Relaxed structures: RbMgBi

One point defect at a time was put into RbMgBi: Mg vacancy; Rb vacancy; Bi vacancy. The perfect cell has 24 atoms. Its lattice was held, and the atoms relaxed.

A neutral Mg vacancy in RbMgBi (P4/nmm), 24-atom cell, spin-polarized, relaxed in r2SCAN:
{"group": "I-4m2", "cell": {"a": 9.959, "c": 17.424}, "sites": [["Bi", "8i", 0, 0.2478, 0.0993], ["Bi", "8i", 0, 0.2554, 0.5921], ["Mg", "2a", 0, 0, 0], ["Mg", "4f", 0, 0.5, 0.003], ["Mg", "8g", 0.2475, 0.2475, 0], ["Rb", "8i", 0, 0.243, 0.3316], ["Rb", "8i", 0, 0.2495, 0.8228]]}

A neutral Mg vacancy in RbMgBi (P4/nmm), 24-atom cell, spin-polarized, relaxed in PBEsol (doubtful):
{"group": "I-4m2", "cell": {"a": 9.886, "c": 17.245}, "sites": [["Bi", "8i", 0, 0.2476, 0.6012], ["Bi", "8i", 0, 0.253, 0.0925], ["Mg", "2b", 0, 0, 0.5], ["Mg", "4f", 0, 0.5, 0.503], ["Mg", "8g", 0.2473, 0.2473, 0.5], ["Rb", "8i", 0, 0.2437, 0.8324], ["Rb", "8i", 0, 0.2505, 0.3233]]}

A neutral Rb vacancy in RbMgBi (P4/nmm), 24-atom cell, relaxed in r2SCAN:
{"group": "I4mm", "cell": {"a": 9.959, "c": 17.424}, "sites": [["Bi", "2a", 0, 0, 0.4059], ["Bi", "2a", 0, 0, 0.8997], ["Bi", "4b", 0, 0.5, 0.4047], ["Bi", "8c", 0.2491, 0.2491, 0.0972], ["Mg", "8d", 0, 0.2451, 0.0015], ["Mg", "8d", 0, 0.249, 0.5016], ["Rb", "2a", 0, 0, 0.6748], ["Rb", "4b", 0, 0.5, 0.1752], ["Rb", "8c", 0.242, 0.242, 0.3211]]}

A neutral Rb vacancy in RbMgBi (P4/nmm), 24-atom cell, relaxed in PBEsol:
{"group": "I4mm", "cell": {"a": 9.886, "c": 17.245}, "sites": [["Bi", "2a", 0, 0, 0.4037], ["Bi", "2a", 0, 0, 0.8977], ["Bi", "4b", 0, 0.5, 0.403], ["Bi", "8c", 0.2488, 0.2488, 0.099], ["Mg", "8d", 0, 0.2452, 0.0013], ["Mg", "8d", 0, 0.2487, 0.5017], ["Rb", "2a", 0, 0, 0.6736], ["Rb", "4b", 0, 0.5, 0.1741], ["Rb", "8c", 0.2425, 0.2425, 0.3222]]}

A neutral Bi vacancy in RbMgBi (P4/nmm), 24-atom cell, relaxed in r2SCAN:
{"group": "I4mm", "cell": {"a": 9.959, "c": 17.424}, "sites": [["Bi", "2a", 0, 0, 0.9048], ["Bi", "4b", 0, 0.5, 0.4035], ["Bi", "8c", 0.2499, 0.2499, 0.0968], ["Mg", "8d", 0, 0.2408, 0.4991], ["Mg", "8d", 0, 0.2516, 0.0006], ["Rb", "2a", 0, 0, 0.1731], ["Rb", "2a", 0, 0, 0.6755], ["Rb", "4b", 0, 0.5, 0.1742], ["Rb", "8c", 0.2473, 0.2473, 0.8259]]}

A neutral Bi vacancy in RbMgBi (P4/nmm), 24-atom cell, relaxed in PBEsol:
{"group": "I4mm", "cell": {"a": 9.886, "c": 17.245}, "sites": [["Bi", "2a", 0, 0, 0.9028], ["Bi", "4b", 0, 0.5, 0.4018], ["Bi", "8c", 0.2497, 0.2497, 0.0984], ["Mg", "8d", 0, 0.241, 0.4992], ["Mg", "8d", 0, 0.2514, 0.0005], ["Rb", "2a", 0, 0, 0.1721], ["Rb", "2a", 0, 0, 0.6747], ["Rb", "4b", 0, 0.5, 0.1735], ["Rb", "8c", 0.2474, 0.2474, 0.8265]]}
